Relaxed surfaces of Zr5N4Hg2 (R-3m)

Miller indices refer to the conventional cell with roughly a = 3.3 Å, c = 52.9 Å. A slab's termination, or an adsorbate's site, needn't be the most stable one. Unless it was free, the lattice is the bulk crystal's, which may come from another functional.

A (0 1 -1 11) slab (10 Hg, 20 N and 25 Zr atoms), relaxed in r2SCAN:
55
Lattice="3.2642 0 0 1.6321 20.444 0 0 0 25.9653" pbc="T T F"
Hg 3.263 1.745 7.45
N 1.632 18.105 7.718
Zr 3.264 19.545 7.659
Hg 1.634 4.541 7.978
N 1.632 14.917 8.126
Zr 3.264 16.545 8.112
N 1.632 11.79 8.262
N 1.632 8.567 8.414
Zr 3.264 13.34 8.357
Zr 3.264 10.205 8.543
Zr 3.264 7.1 8.613
Zr 1.632 18.337 10.07
Hg 1.632 0.494 10.249
N 3.264 16.741 10.274
Hg 3.265 2.994 10.521
N 3.264 13.519 10.51
Zr 1.632 15.147 10.463
Zr 1.632 11.886 10.629
N 3.264 10.279 10.729
Zr 1.632 8.637 10.774
N 3.265 7.044 10.853
Zr 1.632 5.47 10.972
Zr 3.264 16.842 12.503
Zr 3.264 13.674 12.832
N 1.632 15.298 12.762
N 1.632 12.039 12.915
Hg 1.632 19.374 12.89
Zr 3.264 10.411 12.983
Hg 1.632 1.448 13.075
Zr 3.264 7.149 13.133
N 1.632 8.783 13.05
N 1.632 5.525 13.203
Zr 3.264 3.981 13.463
Zr 1.632 15.353 14.994
N 3.264 13.779 15.112
N 3.264 10.544 15.237
Zr 1.632 12.185 15.191
Zr 1.632 8.937 15.336
Hg 3.263 17.828 15.444
Zr 1.632 5.675 15.502
N 3.264 7.303 15.455
N 3.265 4.082 15.692
Hg 1.633 20.329 15.717
Zr 1.632 2.486 15.895
Zr 3.264 10.618 17.423
Zr 3.264 13.722 17.352
Zr 3.264 7.483 17.608
N 1.632 12.255 17.551
N 1.632 9.033 17.703
N 1.632 5.905 17.84
Zr 3.264 4.278 17.853
Hg 1.631 16.282 17.987
N 1.633 2.718 18.247
Zr 3.265 1.278 18.306
Hg 3.265 19.078 18.515

A (0001) slab (2 Hg, 4 N and 5 Zr atoms), relaxed in r2SCAN:
11
Lattice="3.2642 0 0 -1.6321 2.8269 0 0 0 30.1971" pbc="T T F"
Hg 0 0 7.531
Zr 1.632 0.942 9.899
N 0 1.885 11.136
Zr 0 0 12.438
N 1.632 0.942 13.797
Zr 0 1.885 15.099
N 0 0 16.4
Zr 1.632 0.942 17.759
N 0 1.885 19.061
Zr 0 0 20.298
Hg 1.632 0.942 22.666

A (01-15) slab (8 Hg, 16 N and 20 Zr atoms), relaxed in r2SCAN with the first 15 atoms held:
44
Lattice="3.2642 0 0 1.6321 18.2405 0 0 0 25.7817" pbc="T T F"
N 1.632 3.094 11.253
Zr 3.264 14.451 11.364
Zr 3.264 1.599 11.829
N 1.632 12.956 11.939
N 1.632 0.053 12.391
Zr 3.264 11.508 12.528
Hg 1.632 8.953 12.82
Zr 1.632 16.78 12.962
Hg 3.264 6.367 13.104
Zr 1.632 3.812 13.396
N 3.264 15.267 13.533
N 3.264 2.364 13.984
Zr 1.632 13.721 14.095
Zr 1.632 0.869 14.56
N 3.264 12.226 14.67
Hg 3.264 7.689 7.56
Zr 1.631 18.11 7.724
N 3.265 16.677 8.018
Zr 1.632 5.22 8.091
N 3.264 3.85 8.466
Zr 1.633 15.281 8.787
Zr 1.632 2.398 9.119
N 3.264 13.689 9.15
N 3.264 0.812 9.689
Hg 3.264 9.835 9.784
Zr 1.634 12.362 9.775
Zr 3.264 17.542 10.236
Hg 1.632 7.235 10.353
Zr 3.264 4.607 10.679
N 1.632 16.008 10.859
N 1.632 17.509 15.164
Zr 1.633 10.709 15.262
Hg 3.265 8.089 15.577
Zr 3.264 15.955 15.87
Zr 3.264 3.013 16.115
Hg 1.631 5.528 16.118
N 1.632 14.478 16.231
N 1.632 1.689 16.741
Zr 3.264 12.926 16.726
Zr 3.264 0.053 17.19
N 1.633 11.527 17.478
N 3.264 17.082 17.59
Zr 3.265 10.143 17.83
Hg 1.632 7.68 18.383
